Relaxed structures from a DFT study of these cases:
- an O vacancy with added F near the interface of amorphous Al2O3 on β-Ga2O3(-201)
- an O vacancy near the interface of amorphous Al2O3 on β-Ga2O3(-201)

They can include metastable forms and reference structures, such as a clean host or a free molecule. Learned potentials proposed many of the starting structures, and made any amorphous part.

A periodic cell (Al48Ga60O161, charge +2), relaxed in r2SCAN:
269
Lattice="10.5862 0 0 0.3246 10.5813 0 0 0 25.3893" pbc="T T T"
Al 0.463 9.936 0.032
Ga 5.972 8.685 0.131
Ga 3.683 6.66 0.217
Ga 7.83 0.145 0.425
Ga 9.884 2.255 0.355
Ga 1.694 4.238 0.44
O 3.38 4.859 0.825
O 5.45 6.944 0.791
O 7.603 9.079 1.048
O 0.991 2.675 1.091
O 0.403 5.518 1.077
O 4.766 9.952 1.108
O 9.593 0.471 1.186
O 3.886 1.914 1.238
O 6.211 4.017 1.156
O 8.393 6.138 1.164
O 6.653 1.431 1.268
O 2.614 7.689 1.289
O 10.49 8.49 1.314
O 1.852 10.429 1.317
O 8.824 3.383 1.418
Ga 6.463 5.881 2.014
Ga 4.345 3.759 2.082
Ga 2.083 1.599 2.229
Ga 1.042 7.18 2.238
Ga 8.695 8.02 2.184
Ga 3.218 9.274 2.16
Ga 5.077 0.788 2.411
Ga 7.277 2.892 2.474
Ga 9.391 4.94 2.472
Ga 10.847 10.107 2.63
O 4.948 5.302 3.134
O 2.774 3.202 3.174
O 7.128 7.351 3.165
O 3.324 0.381 3.297
O 5.512 2.52 3.335
O 9.9 6.707 3.262
O 7.673 4.631 3.357
O 2.07 6.031 3.442
O 4.285 8.191 3.43
O 1.494 8.825 3.409
O 0.639 1.068 3.498
O 9.268 9.438 3.467
O 6.453 10.258 3.527
O 8.325 1.769 3.616
O 10.519 3.929 3.589
Ga 3.788 6.491 3.94
Ga 5.992 8.531 4.002
Ga 7.801 0.097 4.148
Ga 10.017 2.256 4.146
Ga 1.664 4.351 4.062
Ga 3.2 0.511 5.144
Ga 9.761 6.871 5.122
Ga 5.388 2.637 5.182
Ga 7.571 4.754 5.194
Ga 1.389 8.944 5.239
O 4.891 0.958 5.741
O 7.073 3.081 5.778
O 9.264 5.206 5.754
O 0.846 7.279 5.766
O 3.065 9.432 5.774
O 1.495 4.475 5.941
O 3.671 6.597 5.867
O 5.868 8.701 5.902
O 7.697 0.252 6.001
O 2.071 1.696 5.977
O 9.886 2.369 6.008
O 4.232 3.822 5.951
O 6.426 5.941 5.965
O 8.622 8.044 5.958
O 10.807 10.151 5.997
Ga 4.853 5.371 6.92
Ga 1.907 6.223 6.942
Ga 7.061 7.484 6.938
Ga 4.106 8.339 6.928
Ga 0.517 1.115 6.982
Ga 8.12 2.002 7.002
Ga 2.685 3.233 6.959
Ga 10.31 4.126 6.975
Ga 9.246 9.577 6.974
Ga 6.26 10.47 6.959
O 9.323 0.75 8.026
O 6.56 1.424 8.023
O 0.938 2.886 8.012
O 8.756 3.542 8.014
O 3.105 5.007 7.981
O 0.365 5.641 8.028
O 5.284 7.114 7.976
O 2.546 7.756 7.982
O 7.469 9.223 7.989
O 4.733 9.867 8.003
O 3.702 2.186 8.239
O 5.87 4.322 8.232
O 8.083 6.441 8.233
O 1.538 0.062 8.252
O 10.268 8.535 8.255
Ga 7.587 4.748 8.701
Ga 3.248 0.484 8.756
Ga 5.399 2.626 8.753
Ga 9.792 6.847 8.769
Ga 1.396 8.946 8.769
Ga 2.947 5.156 9.817
Ga 5.149 7.272 9.814
Ga 7.34 9.375 9.824
Ga 9.215 0.859 9.87
Ga 0.822 3.011 9.855
O 4.625 5.607 10.443
O 6.843 7.705 10.437
O 0.3 1.354 10.461
O 2.509 3.49 10.483
O 9.01 9.772 10.503
O 3.117 0.626 10.637
O 5.268 2.769 10.644
O 10.237 4.199 10.642
O 7.486 4.872 10.588
O 4.003 8.434 10.64
O 1.258 9.085 10.646
O 6.174 10.57 10.602
O 8.063 2.068 10.655
O 1.815 6.345 10.657
O 9.661 6.996 10.67
Ga 5.747 4.534 11.5
Ga 1.354 0.268 11.646
Ga 6.501 1.482 11.62
Ga 3.536 2.344 11.647
Ga 8.677 3.627 11.637
Ga 0.286 5.719 11.641
Ga 7.874 6.583 11.563
Ga 4.648 9.965 11.636
Ga 2.458 7.862 11.674
Ga 10.135 8.716 11.674
O 6.907 3.308 12.631
O 4.705 1.148 12.726
O 1.979 1.818 12.67
O 9.085 5.396 12.688
O 6.33 6.026 12.661
O 2.868 9.596 12.684
O 10.689 10.29 12.654
O 7.519 0.395 12.847
O 1.343 4.669 12.84
O 0.708 7.574 12.82
O 5.732 8.887 12.815
O 4.337 3.874 12.904
O 3.48 6.803 12.942
O 8.595 7.95 12.916
O 9.645 2.65 12.954
Ga 9.2 0.921 13.366
Ga 0.8 3.019 13.411
Ga 5.179 7.256 13.449
Ga 2.993 5.13 13.496
Ga 7.397 9.303 13.461
Al 5.879 3.465 14.038
Al 9.069 6.394 14.146
Al 2.761 9.731 14.449
Al 4.576 1.147 14.558
Al 0.644 7.739 14.668
O 6.132 1.903 14.886
O 4.407 10.107 14.925
O 10.613 6.131 15.014
O 1.266 0.255 15.156
O 9.085 1.019 15.202
O 0.689 2.905 15.247
O 5.449 4.668 15.234
O 2.216 8.257 15.234
O 2.734 5.039 15.284
O 7.875 6.797 15.32
O 5.277 7.435 15.305
O 7.244 9.568 15.273
O 3.47 2.334 15.362
O 9.955 8.804 15.411
Al 6.342 6.129 15.932
Al 1.845 1.712 16.017
Al 7.25 0.856 16.059
Al 3.926 3.94 16.195
Al 5.521 9.108 16.172
Al 10.483 10.379 16.189
Al 9.748 2.658 16.343
Al 1.267 5.202 16.457
Al 8.384 8.42 16.496
O 7.965 2.549 16.788
O 5.567 0.268 16.947
Al 2.344 8.334 17.073
O 0.089 1.366 17.183
O 10.43 4.198 17.176
O 8.643 10.344 17.247
O 1.413 6.818 17.309
O 3.946 9.109 17.296
O 6.9 5.308 17.363
O 6.693 8.183 17.369
O 2.588 4.231 17.487
O 1.009 9.485 17.466
O 2.577 1.069 17.559
O 5.044 3.568 17.669
O 9.249 7.271 17.706
Al 4.087 0.207 17.921
Al 6.956 3.484 18.004
Al 1.076 0.428 18.331
Al 8.181 5.986 18.354
Al 0.277 7.455 18.693
Al 3.781 4.154 18.772
Al 7.777 0.502 18.886
Al 10.187 4.139 18.943
O 8.434 4.289 18.945
O 6.661 1.939 19.044
Al 6.584 8.281 19.158
O 10.67 5.781 19.549
O 2.1 7.933 19.554
O 4.407 0.472 19.655
O 4.16 5.603 19.673
O 7.451 6.815 19.726
O 4.893 8.367 19.738
O 7.525 9.628 19.749
O 0.449 2.894 19.849
O 9.146 0.693 19.906
O 10.289 8.608 19.933
O 1.176 0.18 19.989
O 3.478 2.945 20.009
Al 5.257 2.096 20.246
Al 3.582 7.208 20.154
Al 1.927 3.079 20.826
Al 4.414 9.755 20.811
Al 10.522 1.284 20.936
O 5.825 3.737 20.93
Al 1.222 9.11 20.874
Al 9.056 9.6 20.917
Al 5.027 5.311 21.34
Al 0.317 5.837 21.308
Al 7.976 6.496 21.404
O 1.657 4.676 21.662
O 9.237 5.239 21.827
O 4.073 6.865 21.825
O 2.913 9.423 21.765
O 5.439 1.484 21.939
O 8.647 8.027 21.936
O 10.599 10.24 21.939
O 1.554 1.836 21.96
O 0.92 7.346 21.982
O 6.397 6.249 22.081
O 5.538 9.332 22.096
O 9.489 2.212 22.243
O 8.148 10.549 22.33
Al 5.613 3.136 22.75
O 4.286 4.393 22.739
Al 6.164 0.078 22.758
Al 5.478 7.652 22.842
Al 8.892 3.741 22.904
Al 9.256 0.655 23.24
Al 2.651 4.763 23.166
O 7.191 3.707 23.481
Al 3.106 9.413 23.565
Al 1.735 1.725 23.686
Al 0.987 7.376 23.729
Al 8.626 8.286 23.692
O 6.917 7.965 24
O 3.057 0.537 24.095
O 2.062 3.413 24.149
O 2.197 6.136 24.21
O 9.876 7.038 24.233
O 4.268 8.164 24.2
O 1.526 8.956 24.261
O 0.236 1.03 24.367
O 5.273 2.415 24.393
O 9.754 4.15 24.412
O 9.411 9.727 24.415
O 6.202 10.502 24.51
O 8.259 1.674 24.682
Al 4.49 0.976 25.144
Al 6.818 2.884 25.138
Al 9.589 5.661 25.298

A periodic cell (Al48Ga60O161, charge +1, net moment 1 μB), relaxed in r2SCAN:
269
Lattice="10.5862 0 0 0.3246 10.5813 0 0 0 25.3893" pbc="T T T"
Al 0.48 9.938 0.037
Ga 5.98 8.688 0.125
Ga 3.692 6.662 0.223
Ga 7.846 0.151 0.431
Ga 9.893 2.263 0.358
Ga 1.706 4.242 0.44
O 3.395 4.858 0.819
O 5.46 6.948 0.786
O 7.618 9.08 1.034
O 1.004 2.677 1.083
O 6.219 4.018 1.148
O 0.418 5.522 1.076
O 4.774 9.956 1.101
O 9.606 0.477 1.185
O 3.897 1.917 1.232
O 8.401 6.139 1.169
O 6.658 1.437 1.257
O 2.62 7.696 1.285
O 10.5 8.497 1.317
O 1.862 10.433 1.318
O 8.835 3.391 1.424
Ga 6.469 5.888 2.022
Ga 4.352 3.763 2.088
Ga 2.088 1.605 2.234
Ga 8.701 8.028 2.192
Ga 3.225 9.277 2.168
Ga 1.052 7.187 2.25
Ga 5.079 0.794 2.416
Ga 7.281 2.9 2.475
Ga 9.392 4.949 2.49
Ga 10.853 10.114 2.638
O 4.951 5.311 3.128
O 2.777 3.21 3.168
O 7.131 7.364 3.16
O 3.328 0.388 3.298
O 5.516 2.527 3.334
O 9.905 6.717 3.266
O 7.672 4.639 3.362
O 2.084 6.031 3.435
O 4.295 8.19 3.423
O 1.499 8.833 3.414
O 0.639 1.08 3.495
O 9.267 9.45 3.464
O 6.462 10.258 3.514
O 8.332 1.769 3.604
O 10.533 3.932 3.583
Ga 3.796 6.495 3.961
Ga 5.996 8.537 4.019
Ga 1.673 4.357 4.077
Ga 7.8 0.105 4.161
Ga 10.016 2.266 4.154
Ga 9.758 6.882 5.136
Ga 3.198 0.523 5.155
Ga 5.384 2.649 5.193
Ga 7.563 4.768 5.21
Ga 1.385 8.955 5.253
O 4.897 0.963 5.727
O 9.265 5.209 5.74
O 7.077 3.084 5.764
O 0.851 7.28 5.752
O 3.069 9.437 5.761
O 4.23 3.84 5.948
O 1.501 4.487 5.944
O 3.671 6.604 5.872
O 5.864 8.708 5.905
O 7.688 0.262 6.005
O 2.071 1.714 5.978
O 9.873 2.391 6.006
O 6.411 5.959 5.953
O 8.61 8.051 5.959
O 10.795 10.168 5.99
Ga 4.858 5.378 6.949
Ga 4.103 8.348 6.941
Ga 0.505 1.137 6.987
Ga 8.106 2.029 7.022
Ga 2.689 3.252 6.981
Ga 10.291 4.142 6.99
Ga 1.905 6.23 6.958
Ga 7.053 7.485 6.962
Ga 9.232 9.59 6.986
Ga 6.255 10.484 6.976
O 9.314 0.779 8.017
O 6.553 1.44 8.03
O 0.922 2.9 8.001
O 8.736 3.567 8.037
O 3.112 5.022 7.996
O 0.354 5.654 8.016
O 5.277 7.119 7.984
O 2.53 7.778 7.963
O 7.457 9.227 7.993
O 4.719 9.888 7.989
O 1.533 0.074 8.233
O 3.728 2.2 8.233
O 5.889 4.321 8.235
O 8.073 6.42 8.236
O 10.263 8.529 8.226
Ga 3.239 0.508 8.752
Ga 5.413 2.644 8.814
Ga 7.575 4.753 8.822
Ga 9.775 6.848 8.777
Ga 1.38 8.961 8.76
Ga 0.78 3.044 9.85
Ga 5.161 7.238 9.845
Ga 7.333 9.367 9.844
Ga 9.179 0.913 9.867
Ga 2.99 5.146 9.86
O 0.28 1.372 10.443
O 2.478 3.472 10.423
O 6.845 7.692 10.435
O 9.019 9.811 10.431
O 4.669 5.582 10.474
O 3.107 0.641 10.62
O 9.657 6.986 10.649
O 3.996 8.434 10.616
O 1.24 9.091 10.625
O 6.182 10.574 10.621
O 8.037 2.103 10.691
O 5.309 2.778 10.693
O 10.202 4.213 10.659
O 7.453 4.873 10.704
O 1.823 6.333 10.66
Ga 1.343 0.274 11.611
Ga 2.439 7.875 11.645
Ga 10.075 8.732 11.648
Ga 4.626 9.982 11.603
Ga 6.473 1.519 11.679
Ga 3.523 2.41 11.655
Ga 8.646 3.65 11.699
Ga 0.255 5.76 11.652
Ga 7.872 6.627 11.682
Ga 5.702 4.515 11.773
O 10.696 10.285 12.636
O 4.704 1.158 12.701
O 1.977 1.799 12.652
O 4.112 3.947 12.691
O 9.113 5.422 12.744
O 6.318 6.077 12.73
O 8.53 8.145 12.678
O 2.848 9.61 12.655
O 0.664 7.547 12.778
O 5.656 8.922 12.84
O 7.507 0.431 12.864
O 6.956 3.281 12.874
O 1.272 4.692 12.865
O 9.658 2.629 12.966
O 3.431 6.86 12.955
Ga 9.21 0.893 13.357
Ga 0.819 3.004 13.371
Ga 2.947 5.159 13.442
Ga 5.131 7.28 13.447
Ga 7.354 9.326 13.378
Al 2.733 9.728 14.418
Al 4.599 1.174 14.487
Al 9.127 5.549 14.525
Al 0.525 7.672 14.582
Al 6.907 3.269 14.733
O 4.386 10.125 14.933
O 6.222 1.639 15.002
O 10.743 6.008 15.109
O 1.252 0.249 15.161
O 9.053 0.978 15.195
O 0.742 2.9 15.216
O 5.654 4.483 15.236
O 2.113 8.248 15.163
O 7.254 9.405 15.243
O 3.505 2.305 15.346
O 2.861 5.059 15.255
O 7.97 6.651 15.305
O 5.291 7.351 15.311
O 9.928 8.762 15.428
Al 6.372 6.038 15.885
Al 7.168 0.493 16.038
Al 1.883 1.701 15.988
Al 4.027 3.9 16.093
Al 5.486 9.003 16.177
Al 10.447 10.375 16.187
Al 9.783 2.731 16.251
O 7.92 2.957 16.417
Al 1.369 5.198 16.442
Al 8.411 8.164 16.362
O 5.575 0.077 17.015
Al 2.287 8.33 16.969
O 0.042 1.397 17.173
O 10.514 4.193 17.169
O 1.473 6.801 17.347
O 6.752 8.116 17.347
O 3.9 9.031 17.265
O 8.648 10.45 17.277
O 2.644 4.196 17.424
O 6.841 5.371 17.434
O 2.569 1.03 17.543
O 0.982 9.483 17.458
O 5.079 3.536 17.639
O 9.291 7.199 17.691
Al 4.055 0.124 17.909
Al 6.96 3.54 17.934
Al 1.042 0.441 18.307
Al 8.188 5.976 18.377
Al 3.81 4.146 18.717
Al 0.316 7.434 18.706
Al 7.794 0.503 18.898
O 6.715 1.961 18.949
Al 10.23 4.13 18.913
O 8.469 4.259 18.88
Al 6.622 8.277 19.128
O 4.421 0.466 19.63
O 4.18 5.59 19.643
O 10.687 5.763 19.558
O 2.092 7.913 19.615
O 7.492 6.824 19.747
O 4.916 8.37 19.703
O 0.474 2.888 19.845
O 7.538 9.629 19.755
O 9.154 0.694 19.93
O 10.292 8.595 19.932
O 1.178 0.175 19.967
O 3.506 2.947 19.973
Al 3.606 7.2 20.119
Al 5.284 2.099 20.192
Al 1.96 3.074 20.808
Al 4.438 9.749 20.797
Al 10.548 1.28 20.934
O 5.856 3.731 20.899
Al 1.239 9.103 20.866
Al 9.074 9.595 20.922
Al 5.048 5.306 21.312
Al 0.338 5.824 21.312
Al 8 6.501 21.423
O 1.681 4.666 21.656
O 9.253 5.234 21.832
O 4.102 6.864 21.793
O 2.936 9.435 21.759
O 5.473 1.479 21.894
O 1.586 1.834 21.95
O 10.624 10.236 21.94
O 0.919 7.332 22
O 8.665 8.032 21.955
O 6.415 6.236 22.082
O 5.565 9.324 22.078
O 9.517 2.211 22.247
O 8.168 10.552 22.334
Al 6.18 0.076 22.744
Al 5.633 3.125 22.721
O 4.303 4.38 22.707
Al 5.493 7.647 22.83
Al 8.909 3.736 22.905
Al 9.278 0.652 23.241
Al 2.674 4.758 23.159
O 7.204 3.698 23.468
Al 3.116 9.413 23.558
Al 1.751 1.726 23.68
Al 0.997 7.37 23.74
Al 8.64 8.286 23.709
O 6.927 7.96 23.998
O 3.068 0.536 24.092
O 2.079 3.413 24.146
O 2.219 6.132 24.205
O 9.885 7.036 24.249
O 4.28 8.162 24.184
O 1.54 8.954 24.263
O 0.253 1.031 24.364
O 5.283 2.405 24.368
O 9.763 4.148 24.416
O 9.429 9.729 24.418
O 6.206 10.498 24.495
O 8.273 1.676 24.682
Al 4.5 0.972 25.142
Al 6.82 2.879 25.131
Al 9.599 5.656 25.311

A periodic cell (Al48Ga60O161, charge +1, net moment 1 μB), relaxed in r2SCAN:
269
Lattice="10.5862 0 0 0.3246 10.5813 0 0 0 25.3893" pbc="T T T"
Al 0.467 9.933 0.031
Ga 5.975 8.68 0.128
Ga 3.687 6.657 0.217
Ga 9.887 2.255 0.35
Ga 7.836 0.141 0.424
Ga 1.699 4.236 0.439
O 3.387 4.855 0.824
O 5.455 6.941 0.79
O 7.609 9.075 1.043
O 0.995 2.672 1.087
O 0.406 5.514 1.073
O 4.77 9.951 1.106
O 9.598 0.469 1.183
O 3.89 1.911 1.237
O 6.215 4.014 1.154
O 8.395 6.133 1.164
O 6.657 1.429 1.265
O 2.618 7.689 1.286
O 10.496 8.49 1.311
O 1.856 10.428 1.315
O 8.829 3.383 1.417
Ga 6.468 5.88 2.017
Ga 4.35 3.758 2.083
Ga 2.088 1.6 2.228
Ga 1.048 7.182 2.241
Ga 8.7 8.021 2.184
Ga 3.221 9.273 2.163
Ga 5.08 0.788 2.414
Ga 7.282 2.894 2.474
Ga 9.395 4.943 2.476
Ga 10.853 10.11 2.63
O 4.952 5.303 3.131
O 2.778 3.204 3.171
O 7.133 7.354 3.161
O 3.328 0.383 3.298
O 5.517 2.522 3.333
O 9.906 6.712 3.259
O 7.677 4.634 3.356
O 2.081 6.03 3.433
O 4.295 8.188 3.422
O 1.5 8.828 3.406
O 0.642 1.073 3.492
O 9.271 9.442 3.459
O 6.462 10.256 3.518
O 8.334 1.767 3.608
O 10.531 3.929 3.578
Ga 3.795 6.492 3.948
Ga 5.998 8.532 4.008
Ga 10.022 2.261 4.146
Ga 1.671 4.354 4.066
Ga 7.806 0.098 4.151
Ga 3.205 0.521 5.149
Ga 9.766 6.881 5.126
Ga 5.391 2.647 5.186
Ga 7.575 4.768 5.199
Ga 1.394 8.953 5.242
O 4.901 0.964 5.729
O 9.275 5.21 5.736
O 0.858 7.281 5.748
O 7.082 3.088 5.764
O 3.075 9.436 5.76
O 1.506 4.485 5.938
O 3.677 6.603 5.865
O 8.621 8.059 5.94
O 5.872 8.708 5.898
O 7.7 0.261 5.996
O 2.075 1.711 5.971
O 9.893 2.389 6
O 4.24 3.835 5.952
O 6.425 5.957 5.952
O 10.808 10.164 5.981
Ga 4.864 5.384 6.932
Ga 1.911 6.234 6.948
Ga 7.069 7.493 6.944
Ga 4.11 8.349 6.932
Ga 0.519 1.129 6.98
Ga 8.125 2.021 7
Ga 2.689 3.248 6.967
Ga 10.312 4.142 6.981
Ga 9.249 9.584 6.976
Ga 6.268 10.479 6.964
O 9.337 0.775 7.998
O 6.564 1.441 8.011
O 0.946 2.905 8.012
O 8.757 3.562 8.01
O 3.114 5.02 7.986
O 0.368 5.656 8.015
O 5.287 7.122 7.973
O 2.545 7.772 7.966
O 7.472 9.23 7.982
O 4.733 9.883 7.988
O 1.545 0.064 8.23
O 3.716 2.193 8.225
O 5.893 4.333 8.23
O 8.101 6.44 8.208
O 10.278 8.527 8.226
Ga 7.602 4.767 8.747
Ga 3.249 0.496 8.751
Ga 5.407 2.643 8.754
Ga 9.796 6.848 8.793
Ga 1.393 8.954 8.771
Ga 9.226 0.911 9.843
Ga 2.962 5.171 9.832
Ga 5.172 7.276 9.824
Ga 7.359 9.366 9.835
Ga 0.834 3.048 9.867
O 0.321 1.375 10.431
O 4.647 5.608 10.441
O 6.862 7.693 10.423
O 9.039 9.823 10.419
O 2.534 3.495 10.474
O 3.123 0.634 10.622
O 8.075 2.123 10.617
O 5.283 2.781 10.639
O 7.512 4.909 10.623
O 4.002 8.44 10.619
O 1.252 9.094 10.635
O 6.188 10.578 10.59
O 10.262 4.242 10.651
O 1.824 6.354 10.654
O 9.673 6.993 10.666
Ga 5.774 4.559 11.524
Ga 1.351 0.276 11.63
Ga 6.52 1.512 11.581
Ga 8.703 3.67 11.641
Ga 4.645 9.977 11.614
Ga 3.554 2.358 11.655
Ga 0.286 5.774 11.703
Ga 7.914 6.654 11.699
Ga 2.455 7.869 11.666
Ga 10.089 8.75 11.659
O 6.928 3.314 12.624
O 10.695 10.31 12.633
O 4.699 1.145 12.716
O 1.997 1.814 12.655
O 6.336 6.044 12.678
O 8.535 8.188 12.671
O 2.852 9.592 12.662
O 7.509 0.474 12.831
O 1.381 4.67 12.846
O 9.131 5.415 12.769
O 0.683 7.54 12.791
O 5.692 8.916 12.812
O 9.691 2.643 12.901
O 4.366 3.872 12.907
O 3.487 6.806 12.937
Ga 9.206 0.937 13.347
Ga 0.832 3.017 13.404
Ga 5.182 7.274 13.441
Ga 7.37 9.372 13.409
Ga 3.026 5.131 13.514
Al 5.942 3.433 14.06
Al 2.721 9.694 14.426
Al 4.558 1.121 14.542
Al 9.123 5.514 14.595
Al 0.523 7.656 14.608
O 6.125 1.857 14.893
O 4.375 10.079 14.917
O 1.253 0.23 15.15
O 10.754 5.996 15.124
O 9.071 1.007 15.179
O 0.717 2.892 15.234
O 5.48 4.624 15.249
O 2.125 8.216 15.176
O 7.238 9.543 15.241
O 2.803 5.027 15.304
O 7.975 6.692 15.295
O 5.329 7.404 15.29
O 3.471 2.302 15.373
O 9.939 8.774 15.405
Al 6.394 6.084 15.904
Al 1.83 1.683 16.017
Al 7.256 0.817 16.053
Al 3.956 3.9 16.198
Al 5.533 9.078 16.151
Al 10.452 10.361 16.181
Al 9.717 2.691 16.285
Al 8.408 8.322 16.418
Al 1.321 5.187 16.474
O 7.953 2.47 16.841
O 5.564 0.212 16.957
Al 2.318 8.317 16.988
O 0.081 1.362 17.154
O 10.47 4.172 17.199
O 8.655 10.321 17.23
O 6.722 8.14 17.339
O 3.929 9.061 17.266
O 6.907 5.282 17.372
O 1.472 6.795 17.361
O 2.612 4.199 17.495
O 0.997 9.457 17.46
O 2.567 1.031 17.557
O 5.06 3.532 17.686
O 9.276 7.223 17.696
Al 4.071 0.158 17.91
Al 6.962 3.449 18.015
Al 1.052 0.41 18.313
Al 8.193 5.958 18.355
Al 0.301 7.437 18.698
Al 3.797 4.13 18.776
Al 7.786 0.489 18.857
Al 10.197 4.114 18.944
O 8.443 4.264 18.955
O 6.658 1.912 19.071
Al 6.602 8.264 19.126
O 4.396 0.447 19.647
O 10.676 5.759 19.559
O 2.091 7.91 19.624
O 4.171 5.58 19.679
O 7.463 6.802 19.721
O 4.905 8.346 19.721
O 7.531 9.614 19.732
O 9.145 0.676 19.901
O 0.451 2.873 19.864
O 10.287 8.589 19.934
O 1.168 0.165 19.977
O 3.485 2.928 20.019
Al 3.592 7.188 20.145
Al 5.252 2.068 20.245
Al 1.932 3.062 20.829
Al 4.416 9.729 20.801
Al 10.524 1.268 20.924
O 5.826 3.717 20.94
Al 1.226 9.095 20.87
Al 9.056 9.59 20.9
Al 5.036 5.297 21.341
Al 0.323 5.824 21.311
Al 7.984 6.488 21.397
O 1.663 4.661 21.667
O 9.24 5.229 21.834
O 4.084 6.856 21.822
O 2.919 9.423 21.771
O 5.429 1.467 21.944
O 8.646 8.02 21.935
O 10.6 10.23 21.936
O 1.561 1.818 21.963
O 0.908 7.328 22.003
O 6.407 6.235 22.08
O 5.545 9.315 22.088
O 9.491 2.201 22.241
O 8.148 10.539 22.327
Al 5.614 3.121 22.747
O 4.293 4.388 22.748
Al 6.164 0.063 22.752
Al 5.484 7.64 22.836
Al 8.893 3.73 22.9
Al 9.26 0.642 23.231
Al 2.657 4.756 23.167
O 7.193 3.695 23.481
Al 3.108 9.406 23.564
Al 1.74 1.716 23.687
Al 0.985 7.365 23.74
Al 8.629 8.28 23.687
O 6.919 7.956 23.999
O 3.059 0.527 24.103
O 2.067 3.405 24.15
O 2.2 6.126 24.216
O 9.872 7.032 24.242
O 4.272 8.156 24.199
O 1.53 8.948 24.266
O 0.239 1.023 24.366
O 5.275 2.405 24.394
O 9.755 4.138 24.411
O 9.414 9.72 24.413
O 6.202 10.492 24.506
O 8.262 1.667 24.681
Al 4.493 0.966 25.146
Al 6.819 2.875 25.138
Al 9.588 5.649 25.3
